Relaxed structures: amorphous SiO2/HfO2 with an oxide layer of 50% La and 50% V

Each slab has the added oxide between SiO2 below and HfO2 above. Learned potentials melted, quenched and relaxed it. DFT then relaxed only its middle, for up to 12 steps.

A slab (Hf24La4O112Si24V4), relaxed in r2SCAN:
168
Lattice="10.5 0 0 0 10.5 0 0 0 30" pbc="T T F"
O 3.506 0.895 5.332
O 6.03 0.002 5.459
O 0.724 1.404 5.482
O 8.492 1.073 5.56
O 3.828 8.836 5.771
Si 4.524 10.298 5.995
Si 2.151 1.126 6.215
Si 9.848 1.529 6.339
O 1.508 7.546 6.332
Si 7.138 0.727 6.404
O 4.62 3.964 6.444
O 7.426 4.479 6.388
O 1.972 4.996 6.541
O 9.909 5.659 6.622
O 9.697 3.078 6.746
Si 2.565 8.672 6.815
O 1.912 10.171 6.936
O 6.497 2.115 6.975
Si 6.124 3.7 7.047
Si 0.924 6.165 7.006
O 2.488 2.455 7.11
Si 3.104 3.962 7.111
Si 8.919 4.444 7.094
O 4.598 0.019 7.633
O 7.571 10.186 7.588
O 9.974 0.565 7.652
O 3.237 8.404 8.289
Si 8.942 10.105 8.47
O 6.092 4.233 8.59
O 3.309 4.565 8.576
O 0.801 6.593 8.575
O 8.658 4.427 8.712
O 9.435 8.549 8.705
Si 4.135 9.627 8.918
Si 7.281 5.048 9.421
O 7.01 6.674 9.38
Si 0.071 7.693 9.502
O 5.478 8.883 9.492
O 8.662 0.445 9.811
Si 2.44 3.912 9.939
O 0.852 4.06 9.937
O 3.494 10.408 10.101
O 2.577 2.26 10.158
O 0.896 8.919 10.219
Si 6.41 7.88 10.329
O 9.996 6.814 10.71
O 7.544 4.72 10.977
O 7.592 8.826 11.004
Si 2.96 1.023 11.118
Si 8.207 10.3 11.236
O 3.079 4.51 11.324
La 10.088 2.805 11.411
O 5.601 7.211 11.544
Si 0.623 9.541 11.71
O 7.26 0.949 11.843
O 1.763 0.178 11.889
O 9.684 10.326 11.95
O 4.173 1.502 12.074
Si 10.408 6.759 12.286
O 1.133 5.736 12.548
Si 7.941 5.024 12.573
O 0.451 8.255 12.689
V 5.759 1.224 12.833
Si 2.626 5.111 12.766
O 8.986 6.276 12.892
O 1.141 2.498 12.958
O 8.711 3.692 12.964
Si 5.399 6.602 13.033
O 3.885 6.04 13.158
O 6.524 5.435 13.255
O 5.623 10.248 13.557
O 6.049 2.384 13.928
O 2.534 4.239 14.173
O 5.475 7.672 14.205
Si 1.736 2.779 14.423
O 2.112 7.406 14.709
O 2.779 1.815 15.154
Hf 5.334 9.303 15.39
O 0.53 2.926 15.516
O 3.301 9.705 15.608
O 8.739 1.451 15.835
V 1.865 8.643 15.755
O 0.328 9.31 15.963
O 5.429 0.743 16.062
O 7.179 8.652 16.068
O 5.867 5.503 16.186
O 0.714 5.581 16.242
La 3.403 5.879 16.316
O 8.463 6.352 16.263
Si 9.805 2.497 16.439
La 6.483 2.923 16.404
V 6.819 6.888 16.612
O 8.889 3.815 16.807
Hf 3.531 0.996 16.86
O 4.971 7.881 16.93
V 9.923 5.749 17.179
O 2.205 7.764 17.214
La 8.747 10.059 17.199
O 3.957 2.812 17.662
O 10.191 1.95 17.99
O 2.168 0.079 18.188
O 10.293 7.143 18.187
O 7.241 1.822 18.305
O 6.921 7.022 18.295
O 4.695 10.486 18.363
O 3.481 5.403 18.582
O 7.055 4.395 18.68
O 10.211 4.701 18.661
Hf 5.448 8.607 18.886
Hf 1.377 8.677 18.864
Hf 8.655 3.254 18.988
O 7.208 9.69 19.059
O 10.178 9.818 19.065
O 3.406 8.44 19.449
Hf 3.586 3.46 19.623
Hf 3.478 0.267 20.036
Hf 6.682 0.854 20.023
Hf 0.305 0.962 19.968
O 2.151 1.955 20.007
Hf 6.905 5.784 20.119
O 4.87 1.883 20.182
Hf 10.226 6.039 20.2
O 8.829 1.605 20.294
Hf 3.359 6.432 20.3
O 5.352 7.11 20.283
O 1.404 7.198 20.28
O 8.555 6.969 20.351
O 2.059 4.617 20.61
O 5.031 4.582 20.635
O 8.731 4.43 20.678
O 5.269 9.844 20.697
O 1.637 9.932 20.652
O 3.472 0.488 22.273
O 6.976 0.489 22.275
O 10.477 0.49 22.269
O 3.464 5.739 22.265
O 6.968 5.738 22.261
O 10.479 5.738 22.265
O 3.475 3.212 22.466
O 6.98 3.213 22.463
O 10.478 3.212 22.468
O 3.471 8.463 22.467
O 6.973 8.462 22.458
O 10.472 8.464 22.461
Hf 5.225 4.328 22.747
Hf 1.726 4.33 22.754
Hf 8.729 4.327 22.75
Hf 1.722 9.58 22.754
Hf 5.223 9.58 22.757
Hf 8.724 9.58 22.753
Hf 6.971 6.993 23.846
Hf 3.477 1.743 23.857
Hf 6.978 1.745 23.857
Hf 10.478 1.741 23.857
Hf 3.469 6.99 23.851
Hf 10.472 6.994 23.851
O 1.724 0.449 24.229
O 5.226 0.45 24.23
O 8.731 0.45 24.227
O 1.722 5.7 24.227
O 5.219 5.699 24.216
O 8.722 5.702 24.217
O 1.728 2.892 24.284
O 5.229 2.892 24.276
O 8.727 2.893 24.284
O 1.718 8.143 24.28
O 5.224 8.14 24.279
O 8.719 8.142 24.278

A slab (Hf24La4O112Si24V4), relaxed in r2SCAN:
168
Lattice="10.5 0 0 0 10.5 0 0 0 30" pbc="T T F"
O 4.682 3.587 5.42
O 3.889 1.062 5.504
O 7.399 4.626 5.532
O 5.248 6.187 5.497
O 4.439 8.883 5.594
O 0.279 1.008 5.936
O 2.062 2.992 5.856
Si 5.783 4.693 5.915
Si 3.622 2.554 6.143
O 9.86 3.636 6.108
O 8.658 9.953 6.193
O 9.553 6.292 6.266
Si 5.192 7.603 6.292
Si 4.602 10.347 6.301
Si 0.587 2.57 6.428
Si 8.778 4.847 6.432
O 6.201 0.14 6.469
O 6.732 8.081 6.569
O 0.325 8.695 6.703
Si 10.162 10.208 6.734
Si 7.301 9.563 6.971
Si 10.303 7.266 7.357
O 5.727 4.439 7.508
O 4.367 7.405 7.662
O 3.867 2.398 7.762
O 4.069 10.345 7.846
O 0.714 2.523 8.044
O 8.222 4.952 7.979
O 1.017 6.368 7.973
O 10.142 0.188 8.288
O 9.318 7.638 8.601
O 7.586 9.566 8.574
Si 6.739 4.906 8.665
Si 4.22 1.172 8.788
Si 10.347 1.604 9.055
O 8.685 2.03 9.094
Si 4.479 6.776 9.136
O 5.839 1.416 9.245
O 3.253 5.684 9.162
O 6.043 6.244 9.213
Si 1.644 5.772 9.345
Si 8.647 8.754 9.553
Si 7.2 2.171 9.769
O 6.824 3.768 9.827
O 0.852 4.396 9.776
O 3.266 1.044 10.06
O 9.872 9.406 10.415
O 0.345 1.423 10.529
O 4.316 7.493 10.613
O 1.134 6.518 10.737
O 7.633 8.326 10.78
Si 0.232 5.155 11.132
O 9.165 5.368 11.225
Si 0.128 0.005 11.324
O 7.473 1.858 11.361
Si 2.886 0.807 11.647
O 1.637 10.205 11.776
O 5.717 5.61 11.931
Si 4.764 6.86 12.086
O 2.407 2.239 12.227
O 4.132 0.217 12.431
O 0.688 4.309 12.426
O 9.546 0.373 12.453
La 7.552 4.501 12.527
V 7.266 8.634 12.463
Si 8.129 1.104 12.65
O 5.635 8.097 12.837
O 7.111 10.363 12.984
Si 1.625 3.251 13.223
O 3.603 6.537 13.18
O 8.327 7.895 13.376
O 8.272 2.248 13.757
O 2.744 4.139 13.971
O 0.703 2.451 14.25
Si 3.319 5.558 14.47
La 4.878 10.34 14.451
O 7.514 5.311 14.631
O 5.364 2.264 14.878
O 10.304 0.013 15.026
O 4.707 5 15.253
O 2.774 0.471 15.351
Hf 9.576 2.223 15.407
O 2.473 6.312 15.582
O 6.878 9.41 15.689
V 1.245 0.209 15.988
V 5.154 3.467 15.979
O 9.524 4.027 16.089
O 4.622 8.25 16.145
Hf 7.996 5.143 16.428
O 8.053 1.34 16.501
Si 6.123 8.375 16.659
La 9.015 9.374 16.663
O 1.244 9.256 16.802
O 0.399 1.501 16.949
O 7.217 7.135 16.896
O 6.659 3.65 16.95
O 4.03 2.927 17.124
O 10.222 7.071 17.137
La 2.909 7.331 17.493
O 6.182 8.889 18.234
Hf 7.325 1.841 18.319
O 8.853 0.35 18.635
O 5.371 0.967 18.598
O 1.361 5.704 18.563
O 8.676 5.656 18.612
O 1.953 0.501 18.748
O 9.01 2.922 18.666
O 5.393 6.064 18.714
Hf 3.495 1.88 18.841
O 1.755 3.023 18.769
V 10.442 6.798 18.753
Hf 0.166 1.789 19.058
Hf 7.103 7.108 19.114
O 8.969 8.153 19.104
O 0.998 8.146 19.331
O 3.711 8.761 19.578
O 6.815 3.42 19.747
Hf 5.364 9.889 20.023
O 3.796 3.34 20.11
Hf 8.764 4.311 20.181
Hf 1.777 4.508 20.181
Hf 5.253 4.74 20.195
Hf 2.036 9.656 20.195
Hf 8.625 9.747 20.289
O 0.051 0.303 20.611
O 7.11 0.617 20.567
O 0.049 3.229 20.566
O 10.409 5.801 20.593
O 6.886 8.553 20.559
O 3.64 0.592 20.659
O 3.422 5.758 20.692
O 7.107 5.791 20.717
O 1.789 4.636 22.311
O 5.288 4.635 22.31
O 8.783 4.637 22.313
O 1.798 9.886 22.307
O 5.3 9.885 22.312
O 8.794 9.888 22.308
O 1.791 1.915 22.501
O 5.293 1.914 22.508
O 8.791 1.918 22.505
O 1.792 7.164 22.505
O 5.295 7.165 22.507
O 8.793 7.165 22.506
Hf 0.041 0.803 22.787
Hf 3.542 0.801 22.791
Hf 7.042 0.801 22.794
Hf 0.041 6.051 22.794
Hf 3.542 6.052 22.792
Hf 7.042 6.05 22.795
Hf 1.789 3.387 23.894
Hf 5.289 3.389 23.896
Hf 8.789 3.388 23.898
Hf 1.795 8.639 23.893
Hf 5.297 8.638 23.897
Hf 8.796 8.638 23.895
O 0.041 2.24 24.318
O 3.537 2.243 24.317
O 7.04 2.241 24.322
O 0.034 4.683 24.267
O 3.537 4.686 24.268
O 7.032 4.683 24.271
O 0.046 7.492 24.321
O 3.544 7.495 24.317
O 7.046 7.491 24.322
O 0.045 9.934 24.26
O 3.547 9.937 24.268
O 7.048 9.934 24.27

A slab (Hf24La4O112Si24V4), relaxed in r2SCAN:
168
Lattice="10.5 0 0 0 10.5 0 0 0 30" pbc="T T F"
O 6.951 3.549 5.331
O 6.337 0.711 5.4
O 4.456 2.57 5.701
O 8.089 6.135 5.656
O 9.718 8.455 5.713
Si 6.037 2.273 5.842
O 7.079 8.586 5.883
O 1.895 8.942 5.865
O 0.237 0.528 6.008
Si 8.378 7.651 6.248
O 2.039 2.406 6.338
Si 7.242 4.876 6.303
Si 0.393 9.435 6.306
Si 6.135 9.835 6.322
O 3.613 6.975 6.392
O 4.548 9.423 6.372
O 5.799 5.492 6.697
Si 3.227 8.515 6.72
O 9.952 2.892 6.829
Si 0.662 1.818 6.914
Si 3.451 2.865 6.957
O 3.433 4.455 7.239
Si 4.321 5.8 7.263
O 6.229 2.314 7.44
O 8.01 4.345 7.648
O 8.595 7.397 7.836
O 6.647 10.227 7.819
O 0.296 9.447 7.92
Si 8.977 3.139 8.111
O 2.76 8.645 8.294
Si 6.831 1.205 8.44
O 3.767 2.085 8.374
O 0.946 1.65 8.524
O 8.358 1.677 8.542
O 4.397 6.359 8.759
Si 1.286 8.733 8.981
O 0.512 7.299 9.158
Si 9.31 7.454 9.353
O 9.789 3.434 9.482
Si 4.633 2.366 9.73
O 6.029 1.507 9.786
Si 0.364 2.294 9.9
O 4.839 3.973 9.948
Si 4.235 5.5 10.127
O 8.76 6.17 10.25
O 8.992 8.794 10.18
O 1.649 9.651 10.257
O 2.737 5.303 10.729
O 1.416 3.112 10.79
O 10.383 1.028 10.85
O 3.896 1.623 10.932
O 4.95 6.447 11.168
Si 1.024 10.484 11.46
Si 2.122 4.211 11.729
Si 8.251 6.078 11.804
O 7.109 7.224 12.062
O 7.65 4.599 12.232
La 8.426 9.842 12.214
O 1.962 0.942 12.377
Si 3.379 1.756 12.435
Si 5.587 6.975 12.511
O 0.417 9.408 12.509
O 7.489 1.869 12.636
O 3.177 3.379 12.679
O 1.193 4.874 12.88
O 9.388 6.527 12.864
O 4.887 8.366 13.027
V 7.612 3.251 13.48
O 4.229 1.219 13.649
O 5.468 5.85 13.633
O 9.405 3.899 13.757
O 2.438 9.162 13.889
O 9.881 0.259 14.071
O 8.015 8.718 14.053
Si 0.83 9.725 14.204
V 0.328 4.406 14.338
Si 3.841 8.495 14.295
O 6.232 3.563 14.458
Hf 9.131 7.3 14.666
O 3.537 6.997 14.884
O 0.27 8.4 15.034
O 8.252 2.336 15.208
O 0.879 3.032 15.24
Hf 4.504 5.069 15.174
O 0.257 5.771 15.329
O 1.333 0.291 15.464
O 4.355 9.435 15.548
Hf 10 1.446 15.594
La 3.496 1.219 15.787
O 8.135 5.959 15.87
O 2.825 5.167 16.429
O 6.654 7.991 16.431
La 1.817 7.255 16.542
O 4.412 3.293 16.567
O 5.733 5.48 16.647
La 6.75 2.854 16.811
Si 6.988 6.492 16.834
O 5.662 0.76 16.996
O 9.397 0.677 17.274
Hf 5.495 9.308 17.285
O 9.591 7.573 17.587
O 4.079 7.736 17.559
Hf 3.467 4.276 18.12
O 8.574 4.374 18.077
O 7.281 6.529 18.518
O 2.427 2.649 18.606
O 7.362 9.248 18.687
O 1.887 8.997 18.775
O 2.374 5.979 18.902
V 8.89 7.508 19.039
Hf 8.752 0.26 19.122
O 7.983 2.17 19.127
O 5.062 4.707 19.29
O 4.775 9.558 19.294
Hf 3.495 7.914 19.378
V 8.752 3.652 19.511
O 9.667 8.975 19.804
O 9.848 6.349 19.865
O 0.032 0.841 19.99
O 10.462 3.739 20.011
Hf 1.514 2.253 20.312
Hf 6.276 5.829 20.365
Hf 1.014 9.538 20.437
Hf 1.15 5.64 20.461
Hf 6.35 9.166 20.497
O 5.009 7.364 20.637
O 7.729 4.36 20.764
O 7.576 7.523 20.847
O 7.575 0.221 20.881
O 2.383 0.502 20.909
O 2.329 4.063 20.94
O 2.011 7.539 20.933
O 1.109 2.264 22.555
O 6.358 2.264 22.562
O 1.109 5.764 22.557
O 6.358 5.763 22.563
O 1.11 9.263 22.558
O 6.359 9.263 22.562
O 3.636 2.259 22.758
O 8.884 2.259 22.758
O 3.637 5.759 22.756
O 8.885 5.76 22.757
O 3.638 9.259 22.754
O 8.887 9.258 22.758
Hf 2.525 0.509 23.041
Hf 7.774 0.508 23.047
Hf 2.524 4.009 23.041
Hf 7.773 4.009 23.046
Hf 2.524 7.509 23.04
Hf 7.773 7.509 23.046
Hf 5.109 2.257 24.147
Hf 10.362 2.258 24.141
Hf 5.109 5.758 24.146
Hf 10.361 5.759 24.142
Hf 5.109 9.257 24.145
Hf 10.362 9.257 24.144
O 1.156 0.512 24.514
O 6.405 0.511 24.519
O 1.156 4.01 24.513
O 6.405 4.011 24.52
O 1.157 7.511 24.515
O 6.405 7.512 24.52
O 3.964 0.508 24.569
O 9.216 0.508 24.57
O 3.964 4.01 24.568
O 9.216 4.009 24.568
O 3.963 7.508 24.567
O 9.216 7.508 24.571

A slab (Hf24La4O112Si24V4), relaxed in r2SCAN:
168
Lattice="10.5 0 0 0 10.5 0 0 0 30" pbc="T T F"
O 7.549 8.555 5.335
O 9.002 6.321 5.516
O 10.416 8.448 5.471
O 5.518 10.246 5.679
O 6.22 2.295 5.866
Si 8.935 7.883 5.876
O 3.552 1.296 5.976
O 8.865 1.651 6.059
O 2.024 6.709 6.128
O 2.268 9.375 6.088
O 0.997 1.225 6.205
O 8.237 4.099 6.326
O 0.493 4.634 6.274
Si 5.123 1.172 6.356
Si 1.264 8.144 6.375
Si 6.49 9.203 6.413
Si 9.44 5.14 6.544
Si 2.34 0.419 6.61
Si 7.66 2.62 6.578
Si 10.136 1.412 7.029
Si 1.809 5.321 6.995
O 3.163 4.462 7.297
O 5.609 8.139 7.269
O 8.773 8.165 7.484
O 7.305 10.165 7.462
O 9.89 0.076 7.908
O 0.75 8.021 7.924
O 5.156 1.197 7.994
O 9.471 5.821 8.022
O 10.246 2.674 8.058
O 2.434 0.303 8.22
O 7.465 2.416 8.182
Si 8.641 9.618 8.186
O 1.423 5.681 8.548
O 5.323 3.706 8.694
Si 4.047 4.688 8.689
O 4.529 6.225 8.7
Si 0.167 6.698 8.72
Si 5.025 7.752 8.745
Si 6.013 2.256 8.891
O 3.753 8.69 9.161
Si 2.904 9.986 9.492
Si 10.032 2.908 9.723
O 6.199 7.91 9.844
O 8.399 9.448 9.757
O 3.356 4.399 10.13
O 1.03 3.342 10.183
O 8.943 3.982 10.201
O 10.279 7.153 10.19
O 3.801 0.447 10.431
O 6.204 1.811 10.404
O 1.629 9.568 10.37
O 9.722 1.531 10.643
Si 7.29 8.729 10.684
Si 2.244 3.793 11.118
O 8.142 7.706 11.618
O 6.6 9.873 11.572
Si 9.788 7.597 11.668
Si 6.397 0.962 11.765
Si 3.535 0.976 11.918
O 2.806 2.411 11.874
Si 1.629 9.241 11.957
Si 9.348 1.723 12.227
La 8.29 4.787 12.234
O 0.029 8.932 12.206
O 2.413 7.946 12.432
O 7.713 1.619 12.452
O 1.884 4.594 12.469
O 5.754 5.169 12.531
O 5.003 1.072 12.605
O 2.389 0.063 12.675
O 10.027 6.378 12.662
O 9.892 3.155 12.767
O 10.08 0.721 13.302
La 1.637 6.477 13.915
O 4.253 3.3 14.017
V 5.291 4.609 14.015
La 1.395 2.659 14.054
O 7.07 4.019 14.342
O 4.053 6.087 14.396
O 9.895 4.982 14.989
V 9.66 0.64 15.098
O 8.76 2.096 15.315
O 3.677 0.906 15.512
O 8.908 9.813 15.523
Si 7.426 2.991 15.612
O 6.141 2.047 15.727
O 0.083 7.395 15.689
O 0.683 0.936 15.829
O 2.241 3.789 15.841
O 2.943 8.014 15.756
O 5.16 4.769 15.99
O 5.387 7.772 15.967
V 9.532 6.132 16.12
V 4.246 6.427 16.12
Hf 4.292 2.7 16.177
O 7.956 6.805 16.249
Hf 4.084 9.6 16.208
O 7.799 3.88 16.909
O 2.823 5.984 17.161
O 10.42 5.714 17.72
Hf 6.73 7.825 17.703
La 1.327 7.974 17.727
O 2.822 9.923 17.71
O 2.897 2.463 17.833
Hf 1.678 4.214 17.806
O 5.325 9.473 17.81
O 0.314 2.692 18.036
O 5.313 2.993 17.998
O 5.259 6.227 17.962
O 0.163 9.921 18.087
Hf 1.463 0.947 18.308
Hf 6.631 4.555 18.381
O 8.041 8.971 18.454
O 7.638 6.374 18.82
O 8.322 1.094 19.359
O 2.925 4.527 19.359
O 2.94 7.894 19.476
Hf 4.221 9.691 19.547
Hf 4.164 2.548 19.594
Hf 9.459 2.634 19.597
O 8.169 4.154 19.625
Hf 9.428 5.98 19.634
Hf 4.061 6.263 19.639
Hf 9.312 9.886 19.551
O 2.885 0.86 19.766
O 10.357 7.803 19.893
O 0.232 4.462 20.045
O 5.448 7.939 20.039
O 5.356 0.914 20.056
O 0.306 1.002 20.073
O 5.417 4.461 20.087
O 4.271 2.674 21.7
O 9.523 2.678 21.69
O 4.272 6.171 21.699
O 9.524 6.17 21.689
O 4.276 9.671 21.698
O 9.527 9.67 21.689
O 1.551 2.666 21.891
O 6.798 2.67 21.895
O 1.551 6.166 21.894
O 6.8 6.169 21.895
O 1.554 9.667 21.888
O 6.801 9.669 21.89
Hf 0.441 0.915 22.174
Hf 5.688 0.918 22.183
Hf 0.438 4.416 22.176
Hf 5.686 4.42 22.185
Hf 0.441 7.915 22.174
Hf 5.689 7.92 22.183
Hf 3.022 2.665 23.284
Hf 8.276 2.669 23.277
Hf 3.023 6.165 23.284
Hf 8.277 6.167 23.278
Hf 3.023 9.665 23.281
Hf 8.277 9.668 23.275
O 9.571 0.921 23.643
O 9.571 7.918 23.646
O 1.877 0.914 23.705
O 4.319 0.919 23.655
O 7.132 0.918 23.705
O 1.876 4.414 23.706
O 4.317 4.42 23.658
O 7.129 4.419 23.708
O 9.569 4.421 23.651
O 1.877 7.917 23.705
O 4.319 7.918 23.654
O 7.131 7.92 23.706

A slab (Hf24La4O112Si24V4), relaxed in r2SCAN:
168
Lattice="10.5 0 0 0 10.5 0 0 0 30" pbc="T T F"
O 5.884 4.93 5.32
O 6.747 2.186 5.406
O 7.482 9.965 5.472
O 4.007 6.961 5.604
O 6.456 7.503 5.618
O 4.28 2.982 5.769
O 2.08 8.963 5.812
O 2.395 1.121 5.888
O 1.597 6.34 5.941
Si 5.82 3.424 5.976
O 1.711 3.65 5.972
Si 5.43 6.338 6.047
Si 7.099 0.85 6.272
Si 2.645 7.499 6.294
O 8.898 7.745 6.33
Si 7.484 8.54 6.284
Si 2.865 2.581 6.409
O 9.919 5.189 6.391
Si 1.023 4.974 6.583
Si 1.762 10.338 6.643
O 0.201 0.15 6.972
O 5.765 0.5 7.172
Si 9.241 6.435 7.221
O 8.332 1.097 7.292
O 6.34 3.605 7.516
O 5.428 6.012 7.662
O 7.07 8.876 7.832
O 7.943 5.783 7.912
O 2.886 7.628 7.898
O 3.097 2.569 8.008
Si 9.657 0.679 8.102
O 2.472 10.2 8.086
O 1.308 4.886 8.185
Si 6.574 5.019 8.299
O 10.321 6.966 8.342
Si 6.027 9.979 8.422
Si 3.154 8.936 8.82
O 10.076 2.051 8.897
O 4.735 9.194 8.95
Si 0.454 5.702 9.289
O 9.517 10.264 9.456
O 6.632 0.324 9.637
Si 3.067 2.679 9.595
O 6.666 4.82 9.893
O 10.052 4.473 9.975
O 3.684 1.298 10.198
Si 0.02 2.899 10.154
O 3.92 3.923 10.213
O 1.62 2.902 10.264
O 2.475 8.851 10.269
O 1.35 6.327 10.448
Si 9.638 0.267 11.037
Si 6.782 0.893 11.135
O 6.918 2.499 11.099
O 9.991 1.865 11.314
Si 6.856 4.102 11.347
O 8.132 0.141 11.698
Si 1.848 9.243 11.708
O 0.315 9.826 11.665
Si 3.892 1.071 11.802
Si 3.95 4.094 11.848
O 5.434 0.536 11.986
O 8.211 4.503 12.126
Si 1.57 6.231 12.059
O 5.497 4.53 12.192
O 2.854 5.219 12.319
O 2.798 10.459 12.297
O 3.693 2.574 12.457
O 1.845 7.8 12.516
O 0.201 5.636 12.691
Si 9.118 5.442 13.148
O 8.338 6.822 13.218
La 6.544 7.942 13.929
O 4.615 9.373 14.052
O 9.214 4.657 14.588
O 8.07 9.359 14.728
O 3.44 6.63 15.05
V 3.868 10.178 15.305
O 4.259 1.335 15.373
O 2.169 9.945 15.454
O 6.019 6.798 15.852
O 4.814 4.292 15.96
V 4.557 5.998 16.114
O 9.085 0.917 16.199
V 8.773 9.783 16.2
V 9.749 4.788 16.289
O 0.642 5.721 16.319
O 10.314 9.093 16.521
La 1.818 7.716 16.615
O 4.422 9.375 16.759
La 0.869 1.032 16.949
Hf 4.66 2.597 16.993
O 10.031 3.277 17.023
O 6.329 1.448 17.111
O 8.561 5.583 17.217
O 2.733 2.393 17.355
O 7.62 9.387 17.478
O 3.745 6.388 17.625
Hf 5.769 10.229 18.011
O 4.587 1.248 18.843
La 8.275 2.365 18.77
O 9.671 0.208 18.924
O 4.205 3.981 18.984
O 6.785 4.25 18.992
O 1.725 7.343 18.992
O 1.71 0.749 19.102
O 6.814 7.666 19.148
Hf 7.988 5.929 19.177
O 1.65 4.029 19.287
Hf 2.862 5.668 19.366
O 7.058 0.418 19.483
Hf 2.911 2.344 19.504
O 9.419 7.431 19.527
Hf 8.385 9.241 19.64
O 9.356 4.709 19.867
O 4.866 9.446 19.929
Hf 0.409 0.519 20.641
O 9.762 2.223 20.601
Hf 5.605 4.131 20.625
O 4.373 6.059 20.608
Hf 5.629 7.738 20.73
Hf 0.622 7.756 20.693
Hf 5.543 0.828 20.803
Hf 0.339 3.912 20.809
O 4.326 2.429 21.051
O 6.854 2.446 21.098
O 6.931 5.856 21.116
O 9.761 9.363 21.087
O 1.706 2.283 21.23
O 1.52 5.856 21.152
O 1.762 9.331 21.192
O 7.047 9.194 21.284
O 0.532 0.606 22.844
O 5.783 0.604 22.846
O 5.779 4.093 22.848
O 0.53 7.592 22.844
O 5.781 7.594 22.841
O 0.528 4.094 22.854
O 3.056 0.597 23.035
O 8.307 0.6 23.042
O 3.053 4.093 23.048
O 3.052 7.59 23.032
O 8.304 7.598 23.039
O 8.304 4.097 23.051
Hf 1.937 2.344 23.334
Hf 7.188 2.347 23.336
Hf 1.936 5.841 23.333
Hf 7.189 5.846 23.331
Hf 1.941 9.344 23.321
Hf 7.191 9.348 23.329
Hf 4.522 0.593 24.425
Hf 9.776 0.597 24.429
Hf 4.524 4.091 24.431
Hf 9.772 4.096 24.437
Hf 4.521 7.591 24.421
Hf 9.773 7.597 24.426
O 0.564 2.343 24.808
O 5.812 2.345 24.805
O 0.563 5.848 24.805
O 5.812 5.845 24.797
O 0.564 9.348 24.788
O 3.374 9.341 24.846
O 5.812 9.345 24.793
O 3.373 2.339 24.86
O 8.625 2.346 24.865
O 3.374 5.846 24.857
O 8.623 5.852 24.859
O 8.625 9.347 24.857
